Relaxed crystal structures

EuPdAu4 (R3m), relaxed in r2SCAN:
{"group": "R3m", "cell": {"a": 5.488, "c": 13.513}, "sites": [["Eu", "3a", 0, 0, 0], ["Pd", "3a", 0, 0, 0.3742], ["Au", "3a", 0, 0, 0.7476], ["Au", "9b", 0.1672, 0.8328, 0.2068]]}

CrAu2 (C2/m), relaxed in r2SCAN:
{"group": "C2/m", "cell": {"a": 9.148, "b": 3.885, "c": 2.972, "beta": 108.06}, "sites": [["Cr", "2a", 0, 0, 0], ["Au", "4i", 0.3376, 0, 0.3346]]}

CaPtAu4 (P63mc), relaxed in r2SCAN:
{"group": "P6_3mc", "cell": {"a": 5.487, "c": 8.868}, "sites": [["Ca", "2b", "1/3", "2/3", 0.063], ["Au", "2b", "1/3", "2/3", 0.4543], ["Pt", "2a", 0, 0, -0.0037], ["Au", "6c", 0.8305, 0.1695, 0.248]]}

ZrNi3Au2 (P63mc), no spin, relaxed in r2SCAN:
{"group": "P6_3mc", "cell": {"a": 4.921, "c": 8.193}, "sites": [["Zr", "2b", "1/3", "2/3", 0.063], ["Au", "2b", "1/3", "2/3", 0.422], ["Au", "2a", 0, 0, -0.0142], ["Ni", "6c", 0.8264, 0.1736, 0.2374]]}

ZrNi3Au2 (R3m), relaxed in r2SCAN:
{"group": "R3m", "cell": {"a": 4.896, "c": 12.423}, "sites": [["Zr", "3a", 0, 0, 0], ["Au", "3a", 0, 0, 0.3792], ["Au", "3a", 0, 0, 0.762], ["Ni", "9b", 0.1673, 0.8327, 0.2124]]}

HfNi3Au2 (R3m), relaxed in r2SCAN:
{"group": "R3m", "cell": {"a": 4.876, "c": 12.397}, "sites": [["Hf", "3a", 0, 0, 0], ["Au", "3a", 0, 0, 0.379], ["Au", "3a", 0, 0, 0.7624], ["Ni", "9b", 0.1673, 0.8327, 0.2124]]}

ScNi2CuAu2 (Cm), relaxed in r2SCAN:
{"group": "Cm", "cell": {"a": 8.436, "b": 4.925, "c": 5.034, "beta": 123.7}, "sites": [["Sc", "2a", 0, 0, 0], ["Au", "2a", 0.3785, 0, 0.1242], ["Au", "2a", 0.7684, 0, 0.2926], ["Cu", "2a", 0.3793, 0, 0.6247], ["Ni", "4b", 0.1287, 0.2511, 0.6256]]}

HfNi3Au2 (Pmn21), relaxed in r2SCAN:
{"group": "Pmn2_1", "cell": {"a": 4.868, "b": 5.067, "c": 6.89}, "sites": [["Hf", "2a", 0, 0.2647, 0], ["Au", "2a", 0, 0.7304, 0.7585], ["Au", "2a", 0, -0.0003, 0.3782], ["Ni", "2a", 0, 0.4995, 0.3782], ["Ni", "4b", 0.2499, 0.2797, 0.6268]]}

HfNi3Au2 (Cmc21), relaxed in r2SCAN:
{"group": "Cmc2_1", "cell": {"a": 4.883, "b": 8.737, "c": 7.997}, "sites": [["Hf", "4a", 0, 0.3359, 0.063], ["Au", "4a", 0, 0.3449, 0.4397], ["Ni", "4a", 0, -0.0079, -0.0102], ["Au", "4a", 0, 0.8232, 0.2482], ["Ni", "8b", 0.2502, 0.0763, 0.2401]]}

LaPt2Au3 (P6/mmm), no spin, relaxed in r2SCAN:
{"group": "P6/mmm", "cell": {"a": 5.498, "c": 4.582}, "sites": [["La", "1a", 0, 0, 0], ["Pt", "2c", "1/3", "2/3", 0], ["Au", "3g", 0.5, 0, 0.5]]}

HfNi3Au2 (Cc), no spin, relaxed in r2SCAN:
{"group": "Cc", "cell": {"a": 8.526, "b": 5.02, "c": 9.784, "beta": 125.7}, "sites": [["Hf", "4a", 0, -0.0077, 0], ["Au", "4a", 0.7418, -0.0115, 0.1209], ["Au", "4a", 0.1216, 0.2487, 0.3119], ["Ni", "4a", 0.3744, 1.0335, 0.0609], ["Ni", "4a", 0.3712, -0.0004, 0.3088], ["Ni", "4a", 0.1228, 0.7483, 0.3101]]}

TiNi3Au2 (R3m), relaxed in r2SCAN:
{"group": "R3m", "cell": {"a": 4.786, "c": 12.427}, "sites": [["Ti", "3a", 0, 0, 0], ["Au", "3a", 0, 0, 0.3886], ["Au", "3a", 0, 0, 0.7709], ["Ni", "9b", 0.1672, 0.8328, 0.2229]]}
